Relaxed structures from a DFT study of CH3NC(CH3)NCH2 adsorbed on Ir(111)

They can include metastable forms and reference structures, such as a clean host or a free molecule. Learned potentials proposed many of the starting structures, and made any amorphous part.

A slab (C4H8Ir96N2), relaxed in rev-vdW-DF2 with the first 64 atoms held:
110
Lattice="10.9144 0 0 -5.4572 9.4522 0 0 0 30" pbc="T T F"
Ir 1.364 0.788 6
Ir 4.093 0.788 6
Ir 6.822 0.788 6
Ir 9.55 0.788 6
Ir 0 3.151 6
Ir 2.729 3.151 6
Ir 5.457 3.151 6
Ir 8.186 3.151 6
Ir -1.364 5.514 6
Ir 1.364 5.514 6
Ir 4.093 5.514 6
Ir 6.822 5.514 6
Ir -2.729 7.877 6
Ir 0 7.877 6
Ir 2.729 7.877 6
Ir 5.457 7.877 6
Ir 0 0 8.228
Ir 2.729 0 8.228
Ir 5.457 0 8.228
Ir 8.186 0 8.228
Ir -1.364 2.363 8.228
Ir 1.364 2.363 8.228
Ir 4.093 2.363 8.228
Ir 6.822 2.363 8.228
Ir -2.729 4.726 8.228
Ir 0 4.726 8.228
Ir 2.729 4.726 8.228
Ir 5.457 4.726 8.228
Ir -4.093 7.089 8.228
Ir -1.364 7.089 8.228
Ir 1.364 7.089 8.228
Ir 4.093 7.089 8.228
Ir 0 1.575 10.456
Ir 2.729 1.575 10.456
Ir 5.457 1.575 10.456
Ir 8.186 1.575 10.456
Ir -1.364 3.938 10.456
Ir 1.364 3.938 10.456
Ir 4.093 3.938 10.456
Ir 6.822 3.938 10.456
Ir -2.729 6.301 10.456
Ir 0 6.301 10.456
Ir 2.729 6.301 10.456
Ir 5.457 6.301 10.456
Ir -4.093 8.665 10.456
Ir -1.364 8.665 10.456
Ir 1.364 8.665 10.456
Ir 4.093 8.665 10.456
Ir 1.364 0.788 12.684
Ir 4.093 0.788 12.684
Ir 6.822 0.788 12.684
Ir 9.55 0.788 12.684
Ir 0 3.151 12.684
Ir 2.729 3.151 12.684
Ir 5.457 3.151 12.684
Ir 8.186 3.151 12.684
Ir -1.364 5.514 12.684
Ir 1.364 5.514 12.684
Ir 4.093 5.514 12.684
Ir 6.822 5.514 12.684
Ir -2.729 7.877 12.684
Ir 0 7.877 12.684
Ir 2.729 7.877 12.684
Ir 5.457 7.877 12.684
Ir 0.003 0.013 14.923
Ir 2.732 0.024 14.924
Ir -1.349 2.352 14.919
Ir 1.368 2.36 14.893
Ir 4.098 2.37 14.906
Ir 6.823 2.365 14.899
Ir -2.722 4.721 14.899
Ir 0.024 4.708 14.926
Ir 2.744 4.716 14.91
Ir 5.456 4.718 14.9
Ir -4.091 7.089 14.894
Ir -1.362 7.088 14.902
Ir 1.368 7.081 14.9
Ir 4.099 7.084 14.896
Ir 0 9.451 14.9
Ir 2.736 9.451 14.896
Ir 5.489 1.549 17.078
Ir 2.724 1.551 17.125
Ir 8.17 1.565 17.077
Ir 1.349 3.929 17.125
Ir 6.83 3.935 17.081
Ir -1.38 3.95 17.078
Ir -2.726 6.292 17.081
Ir 0.008 6.298 17.081
Ir 2.732 6.322 17.079
Ir 5.465 6.293 17.078
Ir -4.075 8.625 17.078
Ir 4.091 8.638 17.074
Ir -1.355 8.654 17.083
Ir 1.371 8.653 17.084
Ir -0.023 1.552 17.192
Ir 4.129 3.943 17.173
N 2.195 2.832 18.775
C 3.434 3.545 19.125
N 0.243 1.697 19.234
C 1.293 2.322 19.704
H 4.134 2.899 19.675
H 3.226 4.482 19.664
H 10.02 0.055 19.844
H 9.191 1.621 19.948
C 10.156 1.114 20.116
H -0.48 1.186 21.174
C 1.565 2.512 21.167
H 2.451 3.136 21.316
H 1.74 1.542 21.657
H 0.711 2.995 21.663

A slab (C4H8Ir96N2), relaxed in rev-vdW-DF2 with the first 64 atoms held:
110
Lattice="10.9144 0 0 -5.4572 9.4522 0 0 0 30" pbc="T T F"
Ir 1.364 0.788 6
Ir 4.093 0.788 6
Ir 6.822 0.788 6
Ir 9.55 0.788 6
Ir 0 3.151 6
Ir 2.729 3.151 6
Ir 5.457 3.151 6
Ir 8.186 3.151 6
Ir -1.364 5.514 6
Ir 1.364 5.514 6
Ir 4.093 5.514 6
Ir 6.822 5.514 6
Ir -2.729 7.877 6
Ir 0 7.877 6
Ir 2.729 7.877 6
Ir 5.457 7.877 6
Ir 0 0 8.228
Ir 2.729 0 8.228
Ir 5.457 0 8.228
Ir 8.186 0 8.228
Ir -1.364 2.363 8.228
Ir 1.364 2.363 8.228
Ir 4.093 2.363 8.228
Ir 6.822 2.363 8.228
Ir -2.729 4.726 8.228
Ir 0 4.726 8.228
Ir 2.729 4.726 8.228
Ir 5.457 4.726 8.228
Ir -4.093 7.089 8.228
Ir -1.364 7.089 8.228
Ir 1.364 7.089 8.228
Ir 4.093 7.089 8.228
Ir 0 1.575 10.456
Ir 2.729 1.575 10.456
Ir 5.457 1.575 10.456
Ir 8.186 1.575 10.456
Ir -1.364 3.938 10.456
Ir 1.364 3.938 10.456
Ir 4.093 3.938 10.456
Ir 6.822 3.938 10.456
Ir -2.729 6.301 10.456
Ir 0 6.301 10.456
Ir 2.729 6.301 10.456
Ir 5.457 6.301 10.456
Ir -4.093 8.665 10.456
Ir -1.364 8.665 10.456
Ir 1.364 8.665 10.456
Ir 4.093 8.665 10.456
Ir 1.364 0.788 12.684
Ir 4.093 0.788 12.684
Ir 6.822 0.788 12.684
Ir 9.55 0.788 12.684
Ir 0 3.151 12.684
Ir 2.729 3.151 12.684
Ir 5.457 3.151 12.684
Ir 8.186 3.151 12.684
Ir -1.364 5.514 12.684
Ir 1.364 5.514 12.684
Ir 4.093 5.514 12.684
Ir 6.822 5.514 12.684
Ir -2.729 7.877 12.684
Ir 0 7.877 12.684
Ir 2.729 7.877 12.684
Ir 5.457 7.877 12.684
Ir 5.458 0.001 14.9
Ir 8.194 0.001 14.9
Ir 4.074 2.348 14.924
Ir -1.337 2.351 14.926
Ir 1.369 2.362 14.893
Ir 6.824 2.362 14.902
Ir -2.721 4.723 14.899
Ir 0.016 4.719 14.918
Ir 2.718 4.717 14.924
Ir 5.458 4.725 14.894
Ir -4.087 7.095 14.9
Ir -1.365 7.087 14.899
Ir 1.369 7.083 14.896
Ir 4.1 7.087 14.896
Ir -5.441 9.444 14.91
Ir -2.732 9.444 14.906
Ir 0.001 1.594 17.126
Ir 2.748 1.591 17.125
Ir 5.471 1.573 17.083
Ir 8.192 1.57 17.081
Ir -1.383 3.946 17.078
Ir 4.135 3.943 17.078
Ir 6.83 3.941 17.081
Ir -2.721 6.296 17.081
Ir 0.001 6.32 17.077
Ir 2.75 6.316 17.074
Ir 5.468 6.299 17.078
Ir -1.326 8.65 17.078
Ir 1.377 8.665 17.084
Ir 4.076 8.651 17.079
Ir 1.371 3.97 17.192
Ir -4.08 8.631 17.173
N 1.375 1.409 18.775
C -4.081 9.432 19.125
N 1.374 3.667 19.234
C 1.38 2.446 19.705
H -4.993 9.146 19.67
H -3.168 9.146 19.669
H 0.479 5.441 19.878
H 2.254 5.442 19.908
C 1.363 4.827 20.115
C 1.396 2.115 21.167
H 1.343 4.549 21.176
H 1.456 1.033 21.318
H 0.482 2.482 21.658
H 2.259 2.582 21.663

A slab (C4H8Ir96N2), relaxed in rev-vdW-DF2 with the first 64 atoms held:
110
Lattice="10.9144 0 0 -5.4572 9.4522 0 0 0 30" pbc="T T F"
Ir 1.364 0.788 6
Ir 4.093 0.788 6
Ir 6.822 0.788 6
Ir 9.55 0.788 6
Ir 0 3.151 6
Ir 2.729 3.151 6
Ir 5.457 3.151 6
Ir 8.186 3.151 6
Ir -1.364 5.514 6
Ir 1.364 5.514 6
Ir 4.093 5.514 6
Ir 6.822 5.514 6
Ir -2.729 7.877 6
Ir 0 7.877 6
Ir 2.729 7.877 6
Ir 5.457 7.877 6
Ir 0 0 8.228
Ir 2.729 0 8.228
Ir 5.457 0 8.228
Ir 8.186 0 8.228
Ir -1.364 2.363 8.228
Ir 1.364 2.363 8.228
Ir 4.093 2.363 8.228
Ir 6.822 2.363 8.228
Ir -2.729 4.726 8.228
Ir 0 4.726 8.228
Ir 2.729 4.726 8.228
Ir 5.457 4.726 8.228
Ir -4.093 7.089 8.228
Ir -1.364 7.089 8.228
Ir 1.364 7.089 8.228
Ir 4.093 7.089 8.228
Ir 0 1.575 10.456
Ir 2.729 1.575 10.456
Ir 5.457 1.575 10.456
Ir 8.186 1.575 10.456
Ir -1.364 3.938 10.456
Ir 1.364 3.938 10.456
Ir 4.093 3.938 10.456
Ir 6.822 3.938 10.456
Ir -2.729 6.301 10.456
Ir 0 6.301 10.456
Ir 2.729 6.301 10.456
Ir 5.457 6.301 10.456
Ir -4.093 8.665 10.456
Ir -1.364 8.665 10.456
Ir 1.364 8.665 10.456
Ir 4.093 8.665 10.456
Ir 1.364 0.788 12.684
Ir 4.093 0.788 12.684
Ir 6.822 0.788 12.684
Ir 9.55 0.788 12.684
Ir 0 3.151 12.684
Ir 2.729 3.151 12.684
Ir 5.457 3.151 12.684
Ir 8.186 3.151 12.684
Ir -1.364 5.514 12.684
Ir 1.364 5.514 12.684
Ir 4.093 5.514 12.684
Ir 6.822 5.514 12.684
Ir -2.729 7.877 12.684
Ir 0 7.877 12.684
Ir 2.729 7.877 12.684
Ir 5.457 7.877 12.684
Ir 8.21 0.012 14.9
Ir 1.363 2.352 14.908
Ir 4.09 2.351 14.902
Ir 6.837 2.361 14.889
Ir -0.016 4.708 14.932
Ir 2.724 4.719 14.897
Ir 5.458 4.723 14.898
Ir 8.185 4.723 14.908
Ir -1.371 7.08 14.89
Ir 1.368 7.085 14.889
Ir 4.1 7.096 14.887
Ir 6.817 7.093 14.898
Ir -5.435 9.445 14.923
Ir -2.742 9.435 14.922
Ir 0.004 9.449 14.889
Ir -1.352 2.39 14.959
Ir -2.711 6.299 17.025
Ir 0.036 1.546 17.102
Ir 2.731 1.563 17.097
Ir 5.473 1.564 17.078
Ir 8.189 1.569 17.088
Ir 1.383 3.928 17.087
Ir 4.089 3.917 17.085
Ir 6.784 3.903 17.061
Ir 0.059 6.324 17.056
Ir 2.738 6.298 17.075
Ir 5.41 6.279 17.056
Ir -1.304 8.68 17.054
Ir 1.396 8.669 17.082
Ir 4.113 8.655 17.087
Ir -1.379 3.974 17.267
Ir -4.041 8.599 17.321
N -2.821 6.459 18.977
C -3.545 7.704 19.244
N -1.65 4.467 19.285
H -0.423 2.828 19.719
C -2.297 5.539 19.789
H 6.418 7.513 19.764
H -2.923 8.425 19.797
C -1.121 3.491 20.242
H 8.981 2.869 20.658
H -0.579 3.98 21.067
C -2.445 5.723 21.273
H -3.091 6.582 21.483
H 8.03 4.83 21.739
H -1.468 5.901 21.747
